Relaxed structures from a DFT study of a Si vacancy near the interface of SiO2 on Si(001) under 1.5% biaxial tension

They can include metastable forms and reference structures, such as a clean host or a free molecule. Learned potentials proposed many of the starting structures, and made any amorphous part.

A periodic cell (H6O69Si132, charge -2), relaxed in r2SCAN:
207
Lattice="11.0519 0 0 0 11.0519 0 0.5807 0.1501 29.684" pbc="T T T"
O 2.862 8.309 0.142
O 8.461 2.73 0.243
Si 4.461 4.176 0.64
Si 1.7 7.211 0.601
Si 3.987 9.437 0.626
Si 1.32 1.269 0.706
Si 9.299 9.234 0.709
Si 7.365 1.593 0.755
Si 9.572 3.806 0.847
Si 7.591 7.487 0.75
Si 2.871 5.497 1.831
Si 8.451 5.586 1.948
Si 0.101 8.321 1.941
Si 5.676 8.315 1.91
Si 5.768 2.805 2.023
Si 8.43 10.999 2.048
Si 2.872 11.057 1.961
Si 0.062 2.632 2.148
Si 4.3 6.85 3.233
Si 4.309 1.388 3.284
Si 1.524 4.132 3.278
Si 9.874 6.874 3.334
Si 1.481 9.685 3.326
Si 7.09 4.203 3.366
Si 6.964 9.695 3.359
Si 9.79 1.26 3.473
Si 2.921 2.767 4.629
Si 2.906 8.253 4.597
Si 8.418 8.272 4.635
Si 8.431 2.751 4.704
Si 0.178 5.496 4.68
Si 5.642 5.516 4.675
Si 5.636 11.074 4.705
Si 0.153 10.991 4.774
Si 1.553 1.388 6.005
Si 4.283 4.121 6.035
Si 9.84 4.115 6.022
Si 1.551 6.887 6.012
Si 7.037 6.895 5.99
Si 4.259 9.643 5.99
Si 7.039 1.382 6.051
Si 9.789 9.612 6.058
Si 8.419 5.498 7.321
Si 5.659 8.271 7.337
Si 2.904 11.04 7.339
Si 0.175 2.744 7.364
Si 5.667 2.74 7.398
Si 2.911 5.513 7.388
Si 11.193 8.238 7.376
Si 8.424 11.029 7.392
Si 4.298 1.318 8.719
Si 9.85 1.364 8.71
Si 1.53 4.117 8.736
Si 7.075 4.128 8.713
Si 9.786 6.846 8.691
Si 4.296 6.912 8.727
Si 7.032 9.616 8.716
Si 1.52 9.675 8.683
Si 5.697 5.519 10.048
Si 11.137 5.478 10.046
Si 2.9 8.335 10.047
Si 2.942 2.721 10.052
Si 8.486 2.752 10.051
Si 8.416 8.22 10.055
Si 5.655 10.965 10.078
Si 11.207 11.021 10.069
Si 7.094 1.315 11.302
Si 1.435 6.958 11.275
Si 1.577 1.335 11.407
Si 4.334 4.12 11.367
Si 9.797 9.613 11.378
Si 9.81 4.128 11.498
Si 7.061 6.85 11.465
Si 4.281 9.625 11.527
Si 2.846 5.598 12.509
Si 5.831 2.736 12.639
Si 11.289 2.726 12.744
Si 8.394 10.965 12.689
Si 11.146 8.248 12.751
Si 8.359 5.453 12.897
Si 5.626 8.127 12.858
Si 2.944 11.101 12.879
Si 9.865 1.257 13.951
Si 1.676 4.221 13.963
Si 4.421 1.595 14.102
Si 4.201 6.599 14.124
Si 1.524 9.571 14.108
Si 6.991 9.633 14.11
Si 9.763 6.91 14.186
Si 6.93 4.063 14.262
Si 3.971 3.941 14.861
Si 8.578 2.67 15.293
Si 11.283 5.491 15.351
Si 2.923 8.15 15.405
Si 11.223 11.014 15.391
Si 8.377 8.345 15.546
Si 5.686 11.125 15.462
O 1.242 1.096 16.004
Si 10.301 3.732 16.549
Si 7.415 1.204 16.707
Si 4.158 9.72 16.655
Si 1.733 6.623 16.778
Si 9.554 9.974 16.773
Si 6.902 7.19 17.006
Si 0.977 2.236 17.143
Si 3.498 4.104 17.116
H 3.162 10.604 17.335
O 8.477 11.125 17.288
O 2.781 5.542 17.45
O 2.408 2.93 17.557
O 6.805 2.12 17.931
H 9.816 4.172 17.878
O 4.887 4.011 17.97
O 0.944 7.345 18.014
O 10.076 9.187 18.129
Si 5.58 8.68 18.165
O 11.407 1.351 18.38
Si 6.289 3.498 18.612
O 7.486 4.596 18.68
O 9.594 6.567 18.753
Si 10.649 7.804 18.766
Si 7.978 6.178 18.862
O 6.08 10.007 19.062
O 4.908 7.691 19.34
Si 11.091 1.251 19.945
O 5.894 3.13 20.14
O 9.489 1.179 20.281
O 11.1 8.23 20.28
O 7.784 6.395 20.505
Si 5.761 10.552 20.54
O 0.662 10.903 20.521
O 4.764 0.773 20.622
O 0.682 2.576 20.603
O 3.309 2.924 20.814
Si 4.686 7.809 20.928
Si 4.798 2.344 21.009
O 1.708 4.998 21.124
O 3.15 7.363 21.243
Si 11.049 9.572 21.176
O 7.161 11.058 21.175
Si 8.723 0.274 21.396
Si 1.852 3.374 21.364
O 5.042 9.341 21.376
O 9.488 9.902 21.496
O 5.614 6.819 21.818
Si 7.103 6.202 21.946
Si 2.417 6.15 22.02
O 7.055 4.64 22.435
O 5.302 2.568 22.542
O 0.77 9.28 22.571
O 8.863 1.049 22.808
O 3.55 5.329 22.846
O 1.623 2.963 22.911
O 1.387 6.771 23.102
O 7.86 7.034 23.132
Si 6.288 3.552 23.364
H 2.097 3.437 23.601
Si 0.695 8.112 23.678
O 10.22 7.766 24.015
O 7.292 2.603 24.224
Si 8.212 1.264 24.255
O 5.394 4.4 24.425
Si 4.007 5.212 24.374
Si 8.751 7.311 24.446
O 7.353 10.977 24.667
O 4.175 6.679 25.021
O 1.412 8.605 25.035
O 2.8 4.353 25.058
O 9.458 1.518 25.266
O 8.869 5.917 25.29
O 8.144 8.518 25.374
O 5.617 8.919 25.439
H 2.887 10.627 25.449
Si 7.047 9.693 25.629
O 0.812 2.755 25.878
Si 4.696 7.752 26.117
Si 2.234 9.492 26.11
Si 2.094 3.639 26.325
Si 10.368 2.283 26.355
O 9.578 3.668 26.721
Si 9.146 5.243 26.735
O 3.393 8.508 26.738
O 3.221 2.695 26.998
O 5.449 4.171 27.121
O 7.035 10.336 27.128
O 5.552 6.874 27.202
O 1.212 10.09 27.229
O 1.667 4.827 27.321
O 5.443 1.453 27.449
O 10.363 6.085 27.435
O 10.613 1.177 27.533
O 7.76 5.375 27.559
Si 4.671 2.858 27.698
Si 6.166 5.48 27.788
Si 6.251 0.237 28.182
Si 11.273 10.902 28.23
Si 0.614 5.587 28.278
O 10.152 9.874 28.815
O 1.432 6.798 28.973
H 7.883 7.396 28.999
O 5.207 10.344 28.99
O 7.337 0.955 29.135
O 4.486 3.175 29.275
O 11.114 4.497 29.324
H 2.445 2.325 29.373
O 5.879 5.409 29.387
O 1.021 0.307 29.554

A periodic cell (H6O69Si132, charge -2), relaxed in r2SCAN:
207
Lattice="11.0519 0 0 0 11.0519 0 0.5807 0.1501 29.684" pbc="T T T"
O 2.868 8.286 0.166
O 8.465 2.707 0.268
Si 1.708 7.188 0.631
Si 3.991 9.42 0.642
Si 1.321 1.259 0.728
Si 4.464 4.168 0.658
Si 9.306 9.223 0.722
Si 7.362 1.576 0.781
Si 7.598 7.471 0.769
Si 9.58 3.784 0.864
Si 2.878 5.477 1.869
Si 5.68 8.295 1.931
Si 5.762 2.787 2.047
Si 8.457 5.564 1.964
Si 0.101 8.299 1.963
Si 2.867 11.033 1.982
Si 8.429 10.977 2.072
Si 0.061 2.611 2.177
Si 4.302 1.362 3.311
Si 1.525 4.103 3.313
Si 4.309 6.83 3.266
Si 7.094 4.183 3.387
Si 9.874 6.849 3.359
Si 1.481 9.659 3.351
Si 6.965 9.67 3.387
Si 9.788 1.236 3.5
Si 2.904 8.227 4.627
Si 2.912 2.728 4.671
Si 8.426 2.724 4.732
Si 0.174 5.467 4.712
Si 5.652 5.49 4.708
Si 8.415 8.24 4.667
Si 5.629 11.044 4.734
Si 0.147 10.959 4.8
Si 1.552 6.856 6.039
Si 7.044 6.864 6.04
Si 4.255 9.611 6.029
Si 1.538 1.341 6.054
Si 7.032 1.353 6.077
Si 4.286 4.087 6.057
Si 9.836 4.082 6.059
Si 9.786 9.579 6.086
Si 0.154 2.701 7.412
Si 5.656 2.706 7.428
Si 2.916 5.476 7.407
Si 8.425 5.459 7.378
Si 5.651 8.238 7.382
Si 11.189 8.201 7.404
Si 2.892 10.99 7.394
Si 8.412 10.993 7.415
Si 1.54 4.079 8.749
Si 9.807 6.813 8.742
Si 1.509 9.608 8.742
Si 4.282 1.29 8.758
Si 9.809 1.323 8.761
Si 7.052 4.093 8.755
Si 4.292 6.862 8.769
Si 7.02 9.597 8.751
Si 2.939 2.705 10.092
Si 8.42 2.701 10.11
Si 11.186 5.43 10.083
Si 5.685 5.477 10.111
Si 2.888 8.244 10.115
Si 8.4 8.184 10.073
Si 5.63 10.94 10.119
Si 11.189 10.975 10.099
Si 1.569 1.302 11.412
Si 6.99 1.308 11.414
Si 1.509 6.818 11.416
Si 9.778 9.559 11.398
Si 4.33 4.079 11.457
Si 9.808 4.088 11.465
Si 7.069 6.815 11.505
Si 4.272 9.564 11.544
Si 11.227 2.669 12.716
Si 11.121 8.15 12.746
Si 8.342 10.914 12.691
Si 5.742 2.747 12.831
Si 2.938 5.489 12.759
Si 8.402 5.4 12.883
Si 5.643 8.114 12.904
Si 2.917 11.038 12.86
Si 9.769 1.247 13.909
Si 1.548 4.093 14.036
Si 1.45 9.548 14.015
Si 4.311 1.444 14.22
Si 9.761 6.851 14.223
Si 6.988 9.603 14.155
Si 6.941 4.184 14.3
Si 4.283 6.712 14.334
Si 8.532 2.685 15.263
Si 11.062 10.894 15.262
Si 11.282 5.459 15.434
Si 2.866 8.3 15.386
Si 3.184 3.162 15.496
Si 5.69 11.073 15.527
Si 8.326 8.257 15.566
O 1.095 0.88 15.945
Si 4.421 5.087 16.227
Si 10.277 3.658 16.554
Si 7.436 1.204 16.716
Si 1.844 6.669 16.722
Si 4.131 9.745 16.734
Si 9.51 9.891 16.732
Si 0.933 2.099 17
O 2.443 2.733 16.956
O 3.156 5.755 17.136
Si 6.873 7.152 17.068
O 8.494 11.096 17.272
O 5.41 4.38 17.354
H 3.222 10.689 17.453
O 6.897 2.184 17.935
H 9.83 4.01 17.922
O 10.206 9.149 18.035
O 1.081 7.245 18.057
Si 5.603 8.688 18.185
O 0.493 1.368 18.393
Si 6.41 3.671 18.405
Si 10.777 7.797 18.743
O 7.682 4.625 18.767
O 9.687 6.592 18.771
Si 8.07 6.237 18.899
O 6.137 10.035 19.029
O 4.946 7.735 19.392
O 5.58 3.423 19.78
Si 11.116 1.313 19.935
O 9.505 1.21 20.224
O 11.22 8.294 20.236
O 4.834 0.916 20.405
O 7.834 6.522 20.526
Si 5.779 10.657 20.466
O 0.609 2.684 20.588
O 0.687 10.986 20.562
Si 4.761 2.486 20.79
O 3.216 2.922 20.807
Si 4.716 7.925 20.968
O 1.726 5.091 21.1
Si 11.074 9.62 21.145
O 7.17 11.144 21.14
Si 8.746 0.289 21.334
O 3.189 7.455 21.294
O 5.017 9.493 21.337
Si 1.795 3.462 21.35
O 9.486 9.899 21.367
O 5.676 6.985 21.885
Si 2.442 6.22 22.021
Si 7.152 6.323 21.963
O 5.407 2.686 22.273
O 7.089 4.752 22.412
O 0.728 9.328 22.573
O 8.937 0.987 22.784
O 3.565 5.372 22.835
O 1.531 3.086 22.9
O 1.405 6.827 23.105
Si 6.32 3.59 23.243
O 7.939 7.108 23.16
H 2.026 3.536 23.591
Si 0.725 8.169 23.69
O 7.304 2.592 24.073
O 10.28 7.802 24.122
Si 8.23 1.262 24.196
O 5.384 4.328 24.353
Si 4.029 5.197 24.356
Si 8.796 7.351 24.498
O 7.36 10.992 24.654
O 2.81 4.359 25.049
O 4.24 6.644 25.038
O 1.504 8.694 24.998
O 9.445 1.554 25.236
O 8.878 5.944 25.327
O 8.176 8.555 25.419
O 5.642 8.914 25.437
Si 7.059 9.717 25.632
H 2.973 10.682 25.565
O 0.819 2.752 25.864
Si 4.733 7.742 26.123
Si 2.29 9.518 26.141
Si 10.372 2.282 26.336
Si 2.098 3.642 26.313
O 9.597 3.671 26.726
O 3.425 8.49 26.745
Si 9.156 5.243 26.76
O 3.221 2.703 26.999
O 5.444 4.182 27.122
O 7.025 10.363 27.127
O 5.587 6.883 27.225
O 1.659 4.825 27.311
O 1.23 10.069 27.252
O 10.613 1.153 27.497
O 5.436 1.461 27.472
O 10.363 6.081 27.481
O 7.768 5.35 27.585
Si 4.667 2.868 27.704
Si 6.176 5.477 27.807
Si 6.242 0.24 28.199
Si 11.277 10.897 28.229
Si 0.622 5.565 28.3
O 10.16 9.871 28.83
O 1.449 6.763 29.005
H 7.886 7.38 29.019
O 5.206 10.334 29.006
O 7.329 0.946 29.16
O 4.481 3.185 29.281
O 11.13 4.461 29.338
H 2.467 2.327 29.419
O 5.882 5.401 29.406
O 1.015 0.327 29.549

A periodic cell (H6O69Si132, charge -1, net moment 1 μB), relaxed in r2SCAN:
207
Lattice="11.0519 0 0 0 11.0519 0 0.5807 0.1501 29.684" pbc="T T T"
O 2.866 8.314 0.146
O 8.464 2.738 0.242
Si 4.465 4.177 0.644
Si 1.706 7.215 0.601
Si 3.99 9.443 0.626
Si 1.327 1.271 0.701
Si 7.598 7.495 0.746
Si 9.306 9.239 0.713
Si 7.371 1.6 0.755
Si 9.579 3.812 0.838
Si 2.88 5.505 1.834
Si 8.462 5.595 1.939
Si 0.109 8.329 1.941
Si 5.684 8.326 1.903
Si 2.882 0.015 1.96
Si 5.777 2.813 2.027
Si 8.44 11.008 2.047
Si 0.071 2.642 2.138
Si 4.313 6.865 3.228
Si 4.316 1.395 3.282
Si 1.529 4.14 3.272
Si 9.882 6.881 3.328
Si 1.491 9.697 3.322
Si 7.103 4.219 3.36
Si 6.971 9.706 3.353
Si 9.801 1.274 3.468
Si 2.927 2.776 4.622
Si 2.92 8.268 4.591
Si 8.428 8.284 4.625
Si 5.645 0.032 4.7
Si 8.445 2.768 4.697
Si 0.187 5.506 4.674
Si 5.662 5.539 4.668
Si 0.166 11.007 4.766
Si 1.562 1.398 6.008
Si 7.048 1.399 6.035
Si 4.296 4.14 6.006
Si 9.852 4.13 6.022
Si 1.565 6.9 5.997
Si 7.057 6.915 5.995
Si 9.8 9.627 6.038
Si 4.272 9.656 5.99
Si 8.443 5.519 7.328
Si 5.676 8.293 7.342
Si 2.918 11.053 7.342
Si 0.185 2.759 7.367
Si 5.672 2.768 7.367
Si 2.931 5.524 7.362
Si 0.155 8.255 7.351
Si 8.437 11.046 7.367
Si 4.311 1.361 8.698
Si 9.848 1.374 8.699
Si 1.558 4.138 8.719
Si 7.071 4.148 8.693
Si 4.311 6.911 8.71
Si 9.825 6.874 8.689
Si 1.529 9.674 8.672
Si 7.052 9.659 8.707
Si 2.956 2.748 10.049
Si 8.467 2.768 10.025
Si 5.703 5.525 10.049
Si 11.206 5.517 10.039
Si 2.914 8.323 10.025
Si 8.44 8.253 10.031
Si 11.213 11.027 10.047
Si 5.678 11.037 10.055
Si 7.089 1.377 11.35
Si 1.521 6.945 11.341
Si 1.579 1.344 11.374
Si 4.337 4.137 11.397
Si 9.826 4.15 11.399
Si 7.074 6.893 11.421
Si 9.812 9.631 11.373
Si 4.301 9.658 11.425
Si 2.952 5.604 12.648
Si 11.231 2.724 12.662
Si 5.779 2.778 12.728
Si 11.177 8.264 12.742
Si 8.41 10.995 12.687
Si 8.43 5.499 12.796
Si 5.64 8.219 12.767
Si 2.931 11.04 12.797
Si 1.547 4.202 13.898
Si 9.862 1.291 13.952
Si 4.399 1.406 14.066
Si 4.394 6.741 14.147
Si 9.8 6.905 14.147
Si 1.538 9.583 14.104
Si 7.003 9.65 14.074
Si 7.072 4.15 14.181
Si 3.457 3.359 14.911
Si 8.575 2.699 15.324
Si 11.256 5.476 15.361
Si 2.957 8.162 15.393
Si 11.239 11.045 15.386
Si 8.411 8.351 15.467
Si 5.702 11.07 15.482
O 1.23 1.11 16.071
Si 10.284 3.739 16.594
Si 7.412 1.196 16.71
Si 1.756 6.6 16.732
Si 4.127 9.734 16.679
Si 9.574 9.968 16.747
Si 3.409 3.975 17.127
Si 7.052 7.372 17.125
Si 0.913 2.217 17.232
O 2.809 5.483 17.336
O 8.481 11.105 17.258
H 3.169 10.656 17.36
O 2.309 2.91 17.771
O 4.883 3.932 17.82
H 9.787 4.186 17.915
O 6.826 2.098 17.955
O 0.975 7.293 17.994
O 10.095 9.136 18.072
Si 5.53 8.73 18.21
O 11.284 1.31 18.406
Si 6.255 3.484 18.574
O 7.429 4.619 18.618
Si 10.685 7.776 18.747
O 9.62 6.537 18.759
Si 8.012 6.149 18.898
O 6.072 10.029 19.093
O 4.91 7.689 19.348
Si 11.032 1.24 19.989
O 5.809 3.181 20.095
O 9.436 1.162 20.33
O 11.12 8.229 20.25
O 7.803 6.357 20.52
O 0.629 10.901 20.548
O 4.757 0.791 20.615
O 0.641 2.576 20.6
Si 5.737 10.56 20.58
O 3.266 2.911 20.837
Si 4.672 7.801 20.944
Si 4.766 2.361 21.007
O 1.684 4.993 21.134
O 3.142 7.338 21.238
Si 11.034 9.551 21.18
O 7.132 11.033 21.241
Si 8.701 0.231 21.445
Si 1.808 3.368 21.379
O 4.997 9.342 21.38
O 9.461 9.851 21.478
O 5.627 6.822 21.81
Si 2.409 6.133 22.034
Si 7.108 6.191 21.966
O 7.056 4.63 22.438
O 5.309 2.573 22.521
O 0.755 9.254 22.567
O 3.554 5.317 22.844
O 8.886 0.983 22.857
O 1.566 2.959 22.921
O 1.39 6.762 23.12
O 7.863 7.03 23.139
Si 6.29 3.54 23.369
H 2.046 3.419 23.618
Si 0.691 8.101 23.694
O 10.218 7.754 24.028
O 7.295 2.584 24.212
Si 8.21 1.243 24.288
O 5.391 4.383 24.426
Si 4.003 5.195 24.379
Si 8.748 7.303 24.463
O 7.334 10.969 24.692
O 2.793 4.333 25.049
O 4.174 6.662 25.026
O 1.411 8.614 25.038
O 9.446 1.511 25.302
O 8.861 5.905 25.297
O 8.139 8.51 25.384
O 5.61 8.907 25.446
H 2.901 10.621 25.46
Si 7.038 9.68 25.649
O 0.809 2.752 25.89
Si 4.69 7.739 26.124
Si 2.237 9.491 26.119
Si 2.094 3.635 26.331
Si 10.368 2.283 26.379
O 9.579 3.669 26.739
Si 9.147 5.242 26.748
O 3.386 8.492 26.743
O 3.224 2.697 27.006
O 5.454 4.171 27.126
O 7.031 10.321 27.147
O 5.551 6.87 27.209
O 1.216 10.093 27.235
O 1.675 4.838 27.314
O 5.451 1.457 27.449
O 10.368 6.091 27.434
O 10.622 1.182 27.558
O 7.764 5.38 27.574
Si 4.676 2.858 27.703
Si 6.169 5.48 27.797
Si 6.251 0.239 28.188
Si 11.28 10.901 28.241
Si 0.621 5.593 28.274
O 10.156 9.873 28.819
O 1.437 6.802 28.976
H 7.891 7.407 28.995
O 5.199 10.356 28.993
O 7.337 0.956 29.142
O 4.491 3.174 29.282
O 11.123 4.499 29.316
H 2.445 2.319 29.358
O 5.882 5.411 29.395
O 1.028 0.295 29.569

A periodic cell (H6O69Si132, charge -1, net moment 1 μB), relaxed in r2SCAN:
207
Lattice="11.0519 0 0 0 11.0519 0 0.5807 0.1501 29.684" pbc="T T T"
O 2.86 8.292 0.163
O 8.456 2.713 0.265
Si 4.455 4.171 0.645
Si 1.7 7.193 0.621
Si 3.984 9.427 0.633
Si 1.313 1.263 0.716
Si 9.299 9.226 0.712
Si 7.355 1.581 0.772
Si 7.59 7.476 0.759
Si 9.572 3.791 0.854
Si 2.871 5.482 1.859
Si 5.673 8.301 1.921
Si 5.753 2.792 2.037
Si 8.448 5.571 1.956
Si 0.093 8.304 1.954
Si 2.86 11.04 1.972
Si 8.422 10.982 2.063
Si 0.054 2.617 2.166
Si 4.293 1.369 3.301
Si 1.517 4.11 3.302
Si 4.301 6.836 3.255
Si 9.866 6.855 3.35
Si 1.474 9.666 3.34
Si 7.084 4.19 3.376
Si 6.957 9.676 3.377
Si 9.78 1.243 3.489
Si 2.897 8.235 4.615
Si 2.903 2.736 4.66
Si 8.418 2.732 4.719
Si 0.167 5.474 4.701
Si 5.644 5.499 4.699
Si 8.408 8.248 4.657
Si 5.621 11.051 4.723
Si 0.14 10.967 4.788
Si 1.529 1.348 6.044
Si 4.278 4.096 6.046
Si 9.828 4.09 6.047
Si 1.544 6.865 6.028
Si 7.036 6.875 6.03
Si 4.246 9.619 6.017
Si 7.025 1.362 6.064
Si 9.78 9.589 6.074
Si 0.145 2.709 7.4
Si 5.647 2.713 7.415
Si 2.909 5.486 7.395
Si 8.418 5.469 7.365
Si 5.643 8.249 7.372
Si 11.183 8.211 7.392
Si 2.883 10.997 7.383
Si 8.407 11.005 7.402
Si 4.274 1.296 8.745
Si 1.535 4.084 8.734
Si 7.044 4.101 8.738
Si 9.801 6.822 8.728
Si 1.503 9.614 8.734
Si 7.017 9.611 8.739
Si 9.804 1.33 8.752
Si 4.285 6.871 8.758
Si 2.925 2.705 10.078
Si 8.41 2.713 10.095
Si 11.188 5.444 10.066
Si 5.68 5.483 10.096
Si 8.4 8.202 10.057
Si 2.883 8.251 10.106
Si 5.62 10.947 10.11
Si 11.183 10.983 10.091
Si 1.56 1.307 11.408
Si 6.99 1.314 11.403
Si 4.302 4.099 11.434
Si 9.817 4.087 11.439
Si 1.501 6.829 11.408
Si 9.771 9.573 11.392
Si 7.053 6.844 11.477
Si 4.266 9.569 11.537
Si 11.218 2.672 12.717
Si 11.126 8.169 12.739
Si 8.327 10.918 12.691
Si 5.667 2.717 12.801
Si 2.917 5.49 12.756
Si 8.463 5.486 12.825
Si 5.638 8.123 12.901
Si 2.908 11.036 12.855
Si 9.788 1.216 13.9
Si 1.534 4.088 14.041
Si 1.467 9.538 14.023
Si 7.164 4.01 14.096
Si 4.29 1.423 14.243
Si 9.786 6.884 14.239
Si 6.987 9.602 14.16
Si 4.29 6.688 14.319
Si 8.598 2.626 15.334
Si 11.08 10.881 15.282
Si 11.283 5.462 15.442
Si 2.882 8.277 15.392
Si 3.15 3.131 15.504
Si 5.687 11.059 15.538
Si 8.341 8.276 15.572
O 1.093 0.907 15.93
Si 4.364 5.049 16.235
Si 10.302 3.677 16.6
Si 1.837 6.669 16.737
Si 4.13 9.73 16.741
Si 7.419 1.177 16.751
Si 9.524 9.891 16.755
Si 0.932 2.089 17.029
O 2.443 2.721 16.98
Si 6.909 7.161 17.07
O 5.474 4.362 17.24
O 3.147 5.74 17.152
O 8.495 11.086 17.291
H 3.203 10.669 17.442
O 6.895 2.179 17.949
H 9.819 4.02 17.955
O 10.21 9.137 18.047
O 1.085 7.245 18.068
Si 5.61 8.68 18.187
O 0.477 1.329 18.392
Si 6.402 3.675 18.388
O 7.668 4.627 18.765
O 9.698 6.58 18.782
Si 10.781 7.791 18.767
Si 8.078 6.236 18.914
O 6.144 10.034 19.011
O 4.962 7.722 19.384
O 5.499 3.459 19.713
Si 11.109 1.304 19.945
O 9.498 1.201 20.221
O 11.226 8.292 20.252
O 4.848 0.932 20.353
Si 5.777 10.664 20.448
O 7.83 6.528 20.527
O 0.603 2.691 20.557
O 0.686 10.984 20.576
Si 4.747 2.496 20.764
O 3.198 2.902 20.826
Si 4.71 7.929 20.961
O 1.726 5.095 21.075
O 7.166 11.134 21.129
Si 11.074 9.619 21.165
Si 8.74 0.282 21.337
Si 1.777 3.468 21.344
O 3.184 7.453 21.27
O 4.995 9.505 21.305
O 9.482 9.892 21.367
O 5.676 7.005 21.883
Si 2.438 6.221 22.006
Si 7.149 6.337 21.972
O 5.44 2.693 22.219
O 7.085 4.766 22.413
O 0.725 9.33 22.589
O 8.93 0.984 22.78
O 3.561 5.375 22.819
O 1.479 3.11 22.889
O 1.4 6.827 23.087
Si 6.319 3.59 23.229
O 7.939 7.123 23.158
H 1.969 3.553 23.589
Si 0.724 8.16 23.697
O 7.298 2.591 24.059
O 10.28 7.791 24.124
Si 8.224 1.261 24.194
O 5.361 4.304 24.333
Si 4.018 5.193 24.344
Si 8.793 7.353 24.504
O 7.354 10.992 24.649
O 2.789 4.365 25.032
O 4.244 6.636 25.03
O 1.506 8.673 25.006
O 9.439 1.555 25.231
O 8.862 5.941 25.325
O 8.18 8.56 25.421
O 5.643 8.909 25.424
Si 7.055 9.716 25.628
H 2.968 10.673 25.555
O 0.813 2.753 25.857
Si 4.735 7.737 26.114
Si 2.291 9.511 26.141
Si 10.367 2.282 26.331
Si 2.091 3.644 26.303
O 9.592 3.669 26.723
O 3.43 8.485 26.742
Si 9.151 5.241 26.756
O 3.221 2.708 26.982
O 5.445 4.185 27.113
O 7.017 10.362 27.123
O 5.591 6.883 27.217
O 1.658 4.822 27.31
O 1.233 10.065 27.253
O 10.612 1.151 27.49
O 5.433 1.464 27.464
O 10.362 6.082 27.469
O 7.769 5.348 27.592
Si 4.664 2.872 27.691
Si 6.176 5.479 27.801
Si 6.236 0.243 28.19
Si 11.275 10.895 28.221
Si 0.618 5.568 28.289
O 10.155 9.871 28.823
O 1.443 6.768 28.997
H 7.877 7.383 29.011
O 5.198 10.341 29.001
O 7.322 0.948 29.156
O 4.473 3.188 29.27
O 11.124 4.472 29.336
H 2.458 2.331 29.406
O 5.875 5.405 29.4
O 1.006 0.326 29.547
